Relaxed point defects in Ba3Lu4O9 (R32)

Each is one defect in a periodic cell, named by the atoms that it adds and removes. Nearby atoms may have rearranged, and its site needn't be the most stable one. Unless it was free, the lattice is the bulk crystal's, which may come from another functional.

N in place of one O atom (Ba12Lu16NO35, charge +1), loosely relaxed in r2SCAN:
64
Lattice="-5.9992 -3.4637 8.2965 0 6.9273 8.2965 -5.9992 3.4637 -8.2965" pbc="T T T"
Lu -6.033 3.408 -4.362
O -4.545 4.216 -2.714
O -7.421 4.411 -2.702
O -6.133 1.783 -2.638
Ba -8.927 1.764 -2.163
Ba -6.038 6.841 -2.164
Ba -3.063 1.801 -2.147
Lu -6.019 3.475 -1.209
O -2.725 0.022 -0.022
O -4.582 2.431 0.006
O -7.663 2.86 0.064
O -5.776 5.238 0.087
O -7.662 7.524 0.078
Ba -5.928 0.059 0.157
Lu -5.912 7.046 1.234
Lu -9.048 1.695 1.253
Lu -2.958 1.757 1.256
Ba -5.939 3.426 2.175
O -4.408 0.835 2.701
O -7.464 1.082 2.722
O -3.115 3.446 2.726
O -4.389 6.43 2.734
O -10.287 0.477 2.779
O -1.453 1.068 2.773
O -9.479 3.285 2.769
O -6.507 8.433 2.882
Lu -6.013 0.025 3.914
Lu -2.94 5.234 3.903
Lu -9.175 5.032 3.95
N -6.968 5.085 4.015
Lu -3.007 1.743 4.341
Lu -9.054 1.699 4.363
Lu -5.811 6.964 4.413
O -7.438 5.761 5.338
O -6.305 -1.685 5.513
O -4.447 0.627 5.514
O -1.316 5.742 5.54
O -10.297 6.27 5.544
O -4.15 6.305 5.538
O -7.383 1.023 5.556
O -9.329 3.509 5.599
O -3.199 3.509 5.563
Ba -6.01 3.462 6.091
Lu -6.001 -0.005 6.983
Lu -9.017 5.199 7.035
Lu -2.963 5.193 7.017
Ba -3.036 1.724 8.061
O -4.646 -1.158 8.223
Ba -8.996 1.717 8.196
O -7.628 4.086 8.249
O -4.64 4.594 8.222
O -8.609 6.946 8.209
O -7.618 -0.638 8.26
O -5.725 1.699 8.28
O -10.641 4.651 8.298
Lu -5.943 3.458 9.498
Ba -6.075 0.022 10.386
Ba -8.838 5.197 10.424
Ba -3.072 5.275 10.405
O -7.306 2.542 11.03
O -4.349 2.848 10.97
O -6.092 5.185 10.969
Lu -5.962 3.481 12.622
Ba -6.027 3.505 16.323

N in place of one O atom (Ba12Lu16NO35, charge +3, atomic moments summing to 1.5 μB), loosely relaxed in r2SCAN:
64
Lattice="-5.9992 -3.4637 8.2965 0 6.9273 8.2965 -5.9992 3.4637 -8.2965" pbc="T T T"
Lu -6.049 3.454 -4.352
O -4.412 3.906 -2.786
O -7.29 4.631 -2.781
O -6.448 1.792 -2.711
Ba -6.076 6.989 -2.163
Ba -9.065 1.712 -2.148
Ba -2.959 1.756 -2.094
Lu -6.03 3.474 -1.292
O -5.799 5.251 -0.058
O -2.843 0.068 0.024
O -10.601 2.423 0.027
O -4.614 2.504 0
O -7.617 2.79 0.008
O -4.66 8.069 0.021
Ba -6.008 0.126 0.086
Ba -0.076 0.087 0.168
Lu -5.991 6.967 1.21
Lu -9.009 1.736 1.277
Lu -3.039 1.822 1.27
Ba -5.981 3.465 2.128
N -8.038 6.12 2.339
O -9.319 6.156 2.274
O -1.64 0.801 2.721
O -10.553 0.951 2.715
O -4.577 1.056 2.736
O -7.694 0.509 2.775
O -2.822 3.422 2.782
O -4.822 5.872 2.823
O -5.969 8.505 2.811
O -8.706 3.247 2.886
Lu -3.002 5.203 3.945
Lu -5.976 -0.047 3.964
Lu -8.962 4.862 4.199
Lu -3.014 1.766 4.339
Lu -8.986 1.571 4.382
Lu -5.937 6.964 4.479
O -10.331 6.07 5.336
O -7.387 5.618 5.367
O -3.353 3.57 5.542
O -4.227 6.428 5.533
O -6.297 -1.65 5.648
O -4.379 0.586 5.56
O -7.253 1.087 5.561
O -1.479 5.813 5.624
O -9.318 3.371 5.693
Ba -5.973 3.427 6.152
Lu -5.974 0.039 7.073
Lu -9.027 5.185 7.121
Lu -3.056 5.252 7.06
Ba -2.973 1.703 7.902
Ba -9.045 1.693 8.114
O -8.791 6.944 8.249
O -7.578 -0.637 8.344
O -1.655 4.182 8.332
O -4.742 4.652 8.261
O -5.681 1.765 8.406
O -7.699 4.136 8.401
Lu -6.055 3.539 9.539
Ba -6.115 -0.045 10.448
Ba -3.035 5.465 10.43
Ba -9.125 5.278 10.5
O -7.241 2.573 11.154
O -5.584 4.965 11.209
Lu -6.08 3.503 12.839

N in place of one O atom (Ba12Lu16NO35, atomic moments summing to 0.7 μB), loosely relaxed in r2SCAN:
64
Lattice="-5.9992 -3.4637 8.2965 0 6.9273 8.2965 -5.9992 3.4637 -8.2965" pbc="T T T"
Ba -6.004 3.461 -8.161
Lu -5.991 3.45 -4.39
O -4.405 3.98 -2.774
O -7.271 4.56 -2.779
O -6.368 1.783 -2.747
Ba -2.954 1.702 -2.138
Ba -9.047 1.751 -2.122
Ba -6.021 6.958 -2.124
Lu -6.013 3.46 -1.291
O -8.667 0.021 -0.037
O -4.649 2.334 -0.024
O -10.635 2.355 0.015
O -1.633 2.806 -0.02
O -7.645 2.895 0.022
O -5.648 5.202 -0.046
O -7.629 7.541 0.044
Ba -9.028 5.203 0.091
Lu -5.928 6.928 1.244
Lu -8.982 1.73 1.277
Lu -3.007 1.734 1.269
Ba -5.95 3.444 2.1
O -10.312 0.636 2.709
O -1.419 1.076 2.704
O -3.197 3.405 2.749
N -7.391 5.902 2.7
O -6.201 8.606 2.71
O -4.322 0.708 2.754
O -7.417 1.164 2.768
O -9.356 3.361 2.769
O -4.435 6.322 2.783
Lu -5.995 0.02 3.919
Lu -9.081 5.15 3.932
Lu -2.995 5.206 3.926
Lu -9.016 1.708 4.376
Lu -2.982 1.742 4.377
Lu -6.01 6.945 4.38
O -6.201 -1.652 5.539
O -3.227 3.539 5.546
O -7.39 5.655 5.456
O -10.3 6.255 5.534
O -4.431 0.662 5.557
O -7.343 1.038 5.577
O -9.317 3.46 5.614
O -1.441 5.855 5.56
O -4.346 6.246 5.603
Ba -5.95 3.435 6.16
Lu -5.987 -0.006 7.026
Lu -8.975 5.202 7.002
Lu -2.984 5.186 7.036
Ba -8.956 1.729 8.136
Ba -5.972 6.907 8.244
O -5.754 1.722 8.317
O -7.624 4.1 8.274
O -4.615 4.542 8.31
O -10.6 4.603 8.287
O -2.729 6.914 8.317
Lu -6.017 3.472 9.572
Ba -6.058 0.018 10.433
Ba -8.985 5.184 10.418
Ba -2.996 5.206 10.446
O -4.447 2.825 11.019
O -6.24 5.154 11.036
O -7.331 2.451 11.063
Lu -5.998 3.477 12.676

N in place of one O atom (Ba12Lu16NO35, charge +2, atomic moments summing to 0.7 μB), loosely relaxed in r2SCAN:
64
Lattice="-5.9992 -3.4637 8.2965 0 6.9273 8.2965 -5.9992 3.4637 -8.2965" pbc="T T T"
Lu -6.056 3.462 -4.359
O -4.415 3.892 -2.787
O -7.28 4.659 -2.79
O -6.477 1.791 -2.744
Ba -6.055 7.021 -2.162
Ba -9.084 1.703 -2.134
Ba -2.955 1.745 -2.11
Lu -6.05 3.481 -1.307
Ba -3.071 5.157 -0.179
O -5.803 5.252 -0.078
O -8.804 0.012 -0.028
Ba -6.028 0.098 0.003
O -2.867 0.065 0.01
O -10.612 2.404 0.037
O -4.628 2.491 -0.022
O -7.626 2.786 0.003
O -4.684 8.085 0
Ba -0.095 0.067 0.161
Lu -6.031 6.957 1.21
Lu -9.01 1.734 1.294
Lu -3.066 1.804 1.273
Ba -5.993 3.495 2.106
O -9.209 6.157 2.313
N -7.841 6.142 2.528
O -1.676 0.764 2.722
O -10.579 0.998 2.725
O -7.73 0.476 2.795
O -4.612 1.108 2.755
O -2.788 3.412 2.782
O -4.787 5.877 2.787
O -5.906 8.538 2.789
O -8.659 3.226 2.905
Lu -3.004 5.212 3.921
Lu -5.983 -0.05 3.957
Lu -8.892 4.939 4.134
Lu -8.989 1.598 4.403
Lu -3.026 1.767 4.358
Lu -5.995 6.941 4.435
O -10.328 6.051 5.345
O -3.392 3.589 5.512
O -7.38 5.643 5.51
O -4.265 6.439 5.502
O -4.381 0.568 5.562
O -7.255 1.069 5.565
O -1.504 5.837 5.603
O -6.287 -1.658 5.653
O -9.279 3.374 5.71
Ba -5.996 3.418 6.154
Lu -3.079 5.257 7.03
Lu -5.967 0.039 7.08
Lu -9.023 5.174 7.11
Ba -2.956 1.753 8.027
O -4.76 4.645 8.237
O -7.594 -0.644 8.34
O -1.646 4.207 8.255
O -5.682 1.77 8.406
O -7.717 4.113 8.427
Lu -6.056 3.542 9.547
Ba -6.115 -0.053 10.438
Ba -3.025 5.374 10.393
Ba -9.15 5.253 10.483
O -7.21 2.547 11.157
O -5.563 4.962 11.216
Lu -6.062 3.497 12.839

One interstitial Cl atom (Ba12ClLu16O36, charge -1), relaxed in r2SCAN:
65
Lattice="-5.9992 -3.4637 8.2965 0 6.9273 8.2965 -5.9992 3.4637 -8.2965" pbc="T T T"
Lu -6.213 3.506 -4.215
O -5.395 5.601 -4.239
O -4.349 3.668 -2.823
O -6.349 1.704 -2.614
O -7.498 4.415 -2.536
Ba -2.904 1.718 -2.184
Ba -8.954 1.822 -2.246
Ba -5.963 6.91 -2.223
Lu -5.883 3.471 -1.245
O -8.483 0.087 -0.196
O -10.309 2.616 -0.125
O -5.593 5.264 -0.068
O -4.438 2.477 -0.011
Ba -8.931 5.134 0.014
O -7.353 2.827 0.147
Lu -8.78 1.733 1.167
Lu -5.957 7.005 1.219
Lu -2.95 1.677 1.302
Cl -10.877 0.458 1.922
Ba -5.869 3.63 2.151
O -7.484 6.023 2.594
O -2.691 3.396 2.713
O -4.556 6.045 2.706
O -4.747 1.319 2.781
O -8.817 3.268 2.764
O -7.949 0.53 2.874
O -6.154 8.505 2.873
O -2.011 0.479 2.957
Lu -6.088 0.023 3.873
Lu -8.954 5.106 3.866
Lu -2.939 5.207 3.862
Lu -9.2 1.721 4.416
Lu -3.085 1.737 4.398
Lu -5.981 6.92 4.351
O -4.511 0.572 5.446
O -3.417 3.592 5.441
O -7.356 5.657 5.412
O -6.236 -1.722 5.496
O -1.356 5.761 5.46
O -10.241 6.283 5.458
O -4.216 6.377 5.489
O -7.385 1.019 5.608
O -9.18 3.476 5.652
Ba -6.072 3.365 6.06
Lu -3.022 5.152 6.944
Lu -5.943 -0.023 6.994
Lu -8.943 5.235 6.98
Ba -5.852 6.98 8.056
Ba -8.882 1.684 8.184
O -5.797 1.765 8.183
O -1.608 4.129 8.225
O -4.626 4.515 8.166
O -7.437 -0.894 8.31
O -7.603 4.126 8.265
O -10.579 4.678 8.29
O -2.826 6.868 8.284
Lu -5.941 3.484 9.468
Ba -5.952 0.067 10.392
Ba -8.911 5.08 10.378
Ba -2.923 5.091 10.388
O -4.564 2.478 10.947
O -7.464 2.805 10.991
O -5.741 5.153 11
Lu -5.926 3.459 12.529
Ba -6.113 3.413 15.984

One interstitial Cl atom (Ba12ClLu16O36, charge +1), loosely relaxed in r2SCAN:
65
Lattice="-5.9992 -3.4637 8.2965 0 6.9273 8.2965 -5.9992 3.4637 -8.2965" pbc="T T T"
Lu -6.203 3.387 -4.249
O -4.492 4.046 -2.831
O -7.375 4.513 -2.702
O -6.166 1.756 -2.565
Ba -8.883 1.784 -2.174
Ba -3.096 1.826 -2.203
Ba -6.047 6.863 -2.196
Lu -5.955 3.56 -1.199
O -8.407 0.109 -0.16
Ba -5.838 0.085 -0.147
O -10.475 2.435 -0.064
O -5.612 5.387 -0.052
O -4.475 2.602 -0.002
O -7.485 2.882 0.144
Ba -8.93 5.188 0.23
Lu -8.891 1.702 1.234
Lu -2.974 1.725 1.267
Lu -6 7.064 1.314
Cl -10.783 -0.145 1.733
Ba -5.91 3.616 2.172
O -7.41 5.906 2.628
O -4.698 1.233 2.716
O -2.736 3.424 2.685
O -4.509 6.169 2.727
O -10.793 1.302 2.836
O -8.775 3.292 2.83
O -7.935 0.512 2.899
O -1.862 0.636 2.867
O -6.511 8.443 3.017
Lu -6.058 0 3.864
Lu -8.957 5.139 3.936
Lu -2.947 5.203 3.885
Lu -3.093 1.722 4.364
Lu -6.002 6.879 4.419
Lu -9.007 1.747 4.457
O -6.418 -1.695 5.427
O -4.435 0.435 5.408
O -3.406 3.57 5.43
O -1.336 5.706 5.449
O -7.403 5.696 5.52
O -10.248 6.371 5.521
O -4.211 6.353 5.507
O -7.28 1.139 5.572
O -9.407 3.568 5.615
Ba -6.031 3.443 6.117
Lu -5.93 -0.012 6.967
Lu -3.019 5.154 6.953
Lu -8.986 5.283 7.071
O -5.726 1.7 8.235
O -1.581 4.152 8.228
O -4.617 4.504 8.176
O -2.894 6.929 8.231
O -7.5 -0.797 8.263
O -7.644 4.055 8.269
Ba -8.913 1.648 8.352
O -10.621 5.071 8.64
Lu -5.91 3.441 9.462
Ba -6.02 0.083 10.369
Ba -3.006 5.231 10.387
Ba -8.613 4.95 10.51
O -4.524 2.474 10.954
O -7.38 2.649 10.977
O -5.797 5.119 10.977
Lu -5.917 3.443 12.545
Ba -6.264 3.586 15.893

One interstitial Cl atom (Ba12ClLu16O36, atomic moments summing to 0.9 μB), loosely relaxed in r2SCAN:
65
Lattice="-5.9992 -3.4637 8.2965 0 6.9273 8.2965 -5.9992 3.4637 -8.2965" pbc="T T T"
Lu -5.976 3.4 -4.396
O -7.597 3.785 -2.858
O -4.75 4.295 -2.735
Ba -5.957 7.105 -2.157
Ba -9.205 1.758 -2.067
Ba -3.037 1.787 -2.092
Cl -6.238 1.16 -1.949
Lu -6.153 3.609 -1.151
O -5.902 5.406 -0.15
Ba -0.137 0.038 -0.064
Ba -3.112 5.189 -0.094
O -3.106 0.024 -0.016
O -8.691 0.07 0.024
O -4.637 2.707 0.135
O -1.642 2.723 0.064
O -7.731 3.068 0.191
Ba -5.982 -0.147 0.599
Lu -6.023 6.982 1.236
Lu -3.09 1.735 1.316
Lu -9.027 1.781 1.314
Ba -5.999 3.518 2.245
O -7.402 5.805 2.632
O -4.465 6.058 2.576
O -10.401 0.752 2.716
O -1.463 1.022 2.698
O -4.384 0.58 2.817
O -7.456 1.188 2.836
O -3.319 3.262 2.877
O -9.424 3.396 2.859
O -6.454 8.455 2.897
Lu -2.977 5.08 3.912
Lu -9.074 5.188 3.954
Lu -6.082 0.027 4.062
Lu -5.944 6.625 4.24
O -4.62 8.5 4.185
Lu -2.997 1.649 4.442
Lu -9.122 1.715 4.425
O -4.587 5.431 5.373
O -7.555 5.71 5.424
O -5.899 -1.627 5.626
O -4.714 1.034 5.601
O -2.547 3.448 5.563
O -10.508 6.02 5.623
O -1.729 6.279 5.625
O -7.62 0.724 5.652
O -9.153 3.427 5.719
Ba -6.123 3.434 6.233
Lu -3.095 5.179 7.017
Lu -6.056 0.037 7.124
Lu -8.972 5.238 7.079
O -4.671 -1.086 8.331
O -5.819 1.679 8.447
O -7.65 4.1 8.383
O -4.641 4.41 8.35
O -1.614 4.365 8.359
O -10.645 4.673 8.368
Ba -3.062 1.867 8.559
Lu -6.057 3.39 9.669
Ba -6.074 -0.145 10.504
Ba -9.054 5.225 10.473
Ba -3.004 5.232 10.495
O -4.39 3.026 11.131
O -6.416 5.138 11.141
O -7.185 2.241 11.193
Lu -6.053 3.503 12.732

One interstitial H atom (Ba12HLu16O36, charge +1), loosely relaxed in r2SCAN:
65
Lattice="-5.9992 -3.4637 8.2965 0 6.9273 8.2965 -5.9992 3.4637 -8.2965" pbc="T T T"
Ba -6.04 3.471 -8.121
Lu -6.034 3.48 -4.364
O -6.384 1.807 -2.761
O -4.423 3.995 -2.782
O -7.321 4.623 -2.75
Ba -9.044 1.723 -2.16
Ba -5.961 6.93 -2.16
Ba -3.011 1.77 -2.146
Lu -6.022 3.474 -1.29
O -8.835 0.023 -0.006
O -4.654 2.395 -0.032
O -7.645 2.795 -0.027
O -1.652 2.77 0.012
O -5.784 5.206 -0.024
O -4.661 8.005 -0.016
Ba -3.03 5.189 0.063
Lu -3.087 1.706 1.26
Lu -9.027 1.762 1.28
Lu -6.034 6.92 1.265
Ba -6.028 3.479 2.112
H -10.095 4.988 2.143
O -2.744 3.392 2.748
O -4.678 5.866 2.727
O -5.678 8.63 2.749
O -7.791 0.576 2.795
O -1.75 0.642 2.756
O -10.661 1.226 2.774
O -4.658 1.209 2.794
O -8.701 3.421 2.793
O -7.545 6.412 2.851
Lu -6.027 -0.024 3.907
Lu -3.003 5.192 3.924
Lu -8.838 5.189 4.052
Lu -3.053 1.736 4.342
Lu -9.018 1.72 4.389
Lu -5.965 6.968 4.362
O -10.218 6.295 5.41
O -6.402 -1.683 5.546
O -4.402 0.521 5.55
O -7.273 1.1 5.514
O -3.406 3.521 5.53
O -1.38 5.656 5.528
O -4.225 6.381 5.507
O -9.26 3.528 5.583
O -7.321 5.747 5.606
Ba -6.047 3.425 6.131
Lu -6.039 -0.015 7.023
Lu -3.01 5.211 7.005
Lu -9.034 5.201 7.071
Ba -2.993 1.73 7.921
Ba -6.048 6.929 8.099
O -4.664 4.545 8.243
O -4.648 -1.066 8.295
O -5.823 1.733 8.296
O -1.653 4.094 8.273
O -7.648 4.157 8.332
O -2.796 6.925 8.288
Lu -6.024 3.493 9.536
Ba -6.153 -0.075 10.425
Ba -3.004 5.164 10.414
Ba -9.023 5.182 10.461
O -4.529 2.273 10.887
O -7.507 2.846 11.093
O -5.58 5.021 11.151
Lu -6.037 3.475 12.75

One interstitial H atom (Ba12HLu16O36, charge -1), loosely relaxed in r2SCAN:
65
Lattice="-5.9992 -3.4637 8.2965 0 6.9273 8.2965 -5.9992 3.4637 -8.2965" pbc="T T T"
Lu -6.043 3.496 -4.387
O -6.334 1.815 -2.799
O -4.431 4.027 -2.771
O -7.354 4.563 -2.736
Ba -6.057 6.951 -2.164
Ba -9 1.686 -2.139
Ba -2.987 1.738 -2.134
Lu -6.021 3.453 -1.298
O -5.722 5.221 -0.062
O -8.764 -0.006 0.018
O -2.688 0.015 -0.027
O -4.676 2.338 -0.008
O -7.672 2.835 -0.036
O -1.648 2.836 0.011
Ba -3.009 5.182 0.019
O -4.661 8.05 -0.018
Ba -6.032 -0.006 0.219
Lu -6.003 6.937 1.246
Lu -3.026 1.718 1.264
Lu -9.026 1.759 1.27
Ba -6.073 3.523 2.108
O -4.285 0.506 2.642
O -10.415 0.827 2.749
O -7.518 0.977 2.707
O -3.228 3.416 2.695
O -4.442 6.289 2.712
O -6.171 8.635 2.702
O -1.483 1.129 2.758
O -9.131 3.416 2.75
O -7.356 5.981 2.751
Lu -5.983 0.09 3.942
Lu -9.01 5.213 3.911
Lu -3.013 5.189 3.904
H -5.348 2.266 4.125
Lu -3.13 1.749 4.347
Lu -9.007 1.731 4.384
Lu -6.014 6.941 4.37
O -6.29 -1.65 5.549
O -7.458 5.812 5.529
O -1.464 5.864 5.547
O -4.337 6.244 5.523
O -4.339 0.474 5.635
O -7.369 1.039 5.603
O -9.313 3.523 5.554
O -3.19 3.529 5.585
O -10.356 6.25 5.57
Ba -6.028 3.508 6.176
Lu -6.01 -0.002 7.025
Lu -9.016 5.188 7.024
Lu -3.032 5.224 7.018
Ba -3 1.737 8.082
O -4.683 -1.123 8.316
O -5.71 1.736 8.295
O -1.646 4.105 8.269
O -4.648 4.597 8.324
O -7.694 4.088 8.353
Lu -6.01 3.459 9.58
Ba -6.024 -0.032 10.427
Ba -2.973 5.148 10.426
Ba -9.024 5.25 10.45
O -7.319 2.391 11.048
O -6.281 5.152 11.037
O -4.451 2.868 11.07
Lu -6.022 3.494 12.671
Ba -6.005 3.458 16.56

One interstitial H atom (Ba12HLu16O36, atomic moments summing to 0.4 μB), loosely relaxed in r2SCAN:
65
Lattice="-5.9992 -3.4637 8.2965 0 6.9273 8.2965 -5.9992 3.4637 -8.2965" pbc="T T T"
Ba -6.032 3.451 -8.123
Lu -6.02 3.472 -4.369
O -6.326 1.819 -2.772
O -4.426 4.069 -2.781
O -7.325 4.602 -2.759
Ba -9.016 1.694 -2.171
Ba -3.015 1.801 -2.153
Ba -5.96 6.911 -2.15
Lu -6.015 3.477 -1.294
O -4.624 2.388 -0.062
O -7.657 2.769 -0.068
O -8.855 -0.005 0.041
O -1.645 2.776 0.025
O -5.809 5.212 -0.026
O -4.677 8.003 -0.017
Ba -3.041 5.177 0.088
Lu -3.07 1.69 1.252
Lu -9.059 1.775 1.258
Lu -6.034 6.927 1.275
Ba -6.067 3.45 2.088
H -10.07 4.966 2.311
O -9.041 3.562 2.606
O -1.723 0.639 2.744
O -4.6 5.926 2.66
O -7.739 0.716 2.764
O -4.621 1.133 2.757
O -10.635 1.175 2.763
O -2.753 3.365 2.753
O -5.652 8.627 2.755
O -7.533 6.469 2.869
Lu -6.035 -0.013 3.909
Lu -3.001 5.175 3.908
Lu -8.751 5.175 4.069
Lu -3.059 1.724 4.35
Lu -9 1.768 4.373
Lu -5.947 6.946 4.376
O -10.205 6.275 5.42
O -6.406 -1.711 5.534
O -4.425 0.499 5.525
O -7.345 1.015 5.55
O -1.36 5.617 5.507
O -4.184 6.378 5.486
O -9.234 3.54 5.593
O -3.396 3.499 5.55
O -7.348 5.909 5.739
Ba -6.087 3.438 6.16
Lu -6.047 -0.029 7.018
Lu -3.008 5.197 6.995
Lu -9.038 5.204 7.083
Ba -3.006 1.721 8.002
Ba -6.064 6.936 8.115
O -4.677 -1.145 8.242
O -5.784 1.696 8.319
O -1.664 4.09 8.281
O -4.659 4.588 8.269
O -2.756 6.925 8.262
O -7.676 4.133 8.362
Lu -6.014 3.478 9.528
Ba -6.109 -0.074 10.419
Ba -3.04 5.176 10.407
Ba -9.019 5.188 10.471
O -4.508 2.347 10.903
O -7.485 2.8 11.077
O -5.642 5.038 11.132
Lu -6.014 3.447 12.729

One interstitial Na atom (Ba12Lu16NaO36, charge +1), loosely relaxed in r2SCAN:
65
Lattice="-5.9992 -3.4637 8.2965 0 6.9273 8.2965 -5.9992 3.4637 -8.2965" pbc="T T T"
Lu -6.006 3.52 -4.264
O -6.246 1.84 -2.687
O -4.41 4.136 -2.657
O -7.307 4.599 -2.716
Ba -3.141 1.831 -2.203
Ba -5.961 6.891 -2.173
Ba -8.896 1.703 -2.12
Lu -6.007 3.525 -1.205
O -10.6 2.257 -0.018
O -4.545 2.53 0.031
Ba -2.996 5.094 -0.043
O -5.791 5.3 0.017
O -8.694 -0.007 0.111
Ba -5.949 0.037 0.076
O -7.582 2.816 0.058
Ba -8.915 5.233 0.132
Lu -2.963 1.677 1.255
Lu -8.934 1.786 1.326
Lu -5.966 7.046 1.284
Na -10.776 -0.287 1.393
Ba -5.888 3.526 2.169
O -4.644 1.127 2.697
O -2.663 3.31 2.74
O -4.63 5.873 2.686
O -7.842 0.544 2.845
O -1.754 0.525 2.819
O -8.522 3.426 2.832
O -7.534 6.501 2.806
O -10.636 1.353 2.909
O -5.452 8.646 2.904
Lu -6.042 -0.041 3.89
Lu -2.97 5.129 3.866
Lu -8.923 5.249 3.947
Lu -3.036 1.667 4.37
Lu -8.99 1.778 4.425
Lu -5.93 6.983 4.397
O -6.458 -1.746 5.423
O -4.376 0.336 5.423
O -3.48 3.512 5.439
O -1.34 5.654 5.445
O -4.159 6.363 5.428
O -7.24 1.108 5.549
O -10.263 6.369 5.493
O -9.318 3.599 5.563
O -7.369 5.807 5.564
Ba -6.095 3.464 6.088
Lu -3.079 5.13 6.938
Lu -5.933 -0.045 6.973
Lu -9 5.243 7.065
O -7.56 -0.783 8.224
O -5.665 1.671 8.202
O -4.68 4.524 8.186
O -2.926 6.915 8.191
O -7.671 4.023 8.27
O -1.636 4.176 8.261
O -10.713 4.786 8.303
Lu -5.96 3.38 9.444
Ba -6.024 -0.005 10.385
Ba -3.055 5.197 10.391
Ba -8.724 4.965 10.526
O -5.815 5.093 10.948
O -4.576 2.422 10.957
O -7.467 2.691 10.969
Lu -5.954 3.409 12.51
Ba -6.32 3.515 15.827

One interstitial Na atom (Ba12Lu16NaO36, charge -1), loosely relaxed in r2SCAN:
65
Lattice="-5.9992 -3.4637 8.2965 0 6.9273 8.2965 -5.9992 3.4637 -8.2965" pbc="T T T"
Lu -5.906 3.492 -4.409
O -6.158 1.84 -2.825
O -4.261 4.051 -2.755
O -7.155 4.589 -2.799
Ba -6.019 7.043 -2.183
Ba -8.965 1.634 -2.141
Ba -3.024 1.64 -2.144
Lu -5.937 3.473 -1.333
O -5.68 5.327 -0.172
O -7.677 2.89 -0.141
O -2.774 0.009 0.008
Ba -0.066 0.068 0.009
O -10.624 2.361 0.005
O -4.622 2.367 -0.029
O -1.645 2.825 -0.009
O -4.727 8.181 -0.006
O -8.715 0.012 0.064
Ba -6 0.062 0.257
Lu -6.01 7.003 1.212
Lu -3.034 1.742 1.292
Lu -8.953 1.784 1.259
Ba -6.151 3.793 1.909
O -4.315 0.515 2.749
O -7.289 1.105 2.687
O -1.384 1.135 2.703
O -9.208 3.43 2.73
O -7.49 6.172 2.655
O -4.485 6.267 2.674
O -6.092 8.669 2.673
O -10.257 0.791 2.752
O -3.49 3.24 2.858
Lu -5.994 -0.214 3.922
Lu -3.154 5.103 3.922
Lu -8.963 5.207 3.937
Na -5.427 2.27 4.06
Lu -6.061 6.894 4.341
Lu -2.869 1.638 4.389
Lu -8.856 1.801 4.352
O -7.158 1.052 5.471
O -6.198 -1.737 5.602
O -4.342 0.573 5.557
O -3.199 3.426 5.624
O -1.623 5.919 5.559
O -10.491 6.028 5.575
O -7.638 6.107 5.605
O -4.447 6.157 5.581
O -9.144 3.491 5.675
Ba -6.163 3.743 6.353
Lu -5.978 0.004 7.014
Lu -3.089 5.206 7.043
Lu -9.06 5.233 7.067
Ba -9.004 1.721 8.1
Ba -3.053 1.783 8.065
O -1.651 4.121 8.222
O -5.743 1.714 8.307
O -7.779 4.084 8.428
O -4.679 4.605 8.439
Lu -6.079 3.395 9.619
Ba -5.92 -0.021 10.425
Ba -2.949 5.098 10.439
Ba -9.127 5.213 10.455
O -7.348 2.193 11.093
O -4.508 2.812 11.092
O -6.482 5.004 11.101
Lu -6.081 3.37 12.694

One interstitial Na atom (Ba12Lu16NaO36, atomic moments summing to 0.4 μB), loosely relaxed in r2SCAN:
65
Lattice="-5.9992 -3.4637 8.2965 0 6.9273 8.2965 -5.9992 3.4637 -8.2965" pbc="T T T"
Lu -5.9 3.505 -4.419
O -6.21 1.856 -2.838
O -7.137 4.61 -2.806
O -4.25 4.035 -2.747
Ba -6.027 7.045 -2.172
Ba -8.978 1.639 -2.142
Ba -3.014 1.639 -2.128
Lu -5.942 3.473 -1.341
O -7.666 2.887 -0.138
O -5.701 5.305 -0.145
O -8.724 0.025 0.035
O -2.786 0.011 0.02
Ba -0.063 0.064 0.002
O -10.622 2.37 -0.005
O -4.644 2.369 -0.006
O -1.648 2.824 -0.015
O -4.707 8.143 -0.007
Ba -6.006 0.042 0.252
Lu -8.958 1.787 1.244
Lu -6.011 6.998 1.218
Lu -3.038 1.743 1.296
Ba -6.159 3.787 1.914
O -10.248 0.786 2.746
O -7.285 1.115 2.674
O -1.389 1.144 2.713
O -9.187 3.433 2.74
O -7.468 6.137 2.692
O -4.494 6.26 2.701
O -6.103 8.672 2.67
O -4.301 0.482 2.763
O -3.524 3.242 2.875
Lu -6.008 -0.214 3.907
Lu -3.132 5.107 3.923
Lu -8.995 5.217 3.934
Na -5.405 2.253 4.074
Lu -6.054 6.925 4.347
Lu -2.859 1.653 4.401
Lu -8.87 1.784 4.351
O -7.142 1.078 5.454
O -6.195 -1.725 5.586
O -4.317 0.553 5.551
O -3.208 3.427 5.637
O -1.631 5.918 5.566
O -10.5 6.034 5.586
O -7.629 6.076 5.565
O -4.468 6.126 5.573
O -9.129 3.491 5.657
Ba -6.154 3.755 6.343
Lu -5.974 0.009 7.009
Lu -9.058 5.235 7.063
Lu -3.091 5.206 7.057
Ba -9.008 1.728 8.097
Ba -3.037 1.78 8.062
O -1.653 4.134 8.247
O -5.736 1.732 8.287
O -7.744 4.096 8.398
O -4.683 4.59 8.435
Lu -6.075 3.395 9.627
Ba -5.93 -0.035 10.412
Ba -2.945 5.104 10.435
Ba -9.124 5.213 10.438
O -7.334 2.179 11.095
O -4.494 2.873 11.113
O -6.504 5.004 11.1
Lu -6.097 3.374 12.702
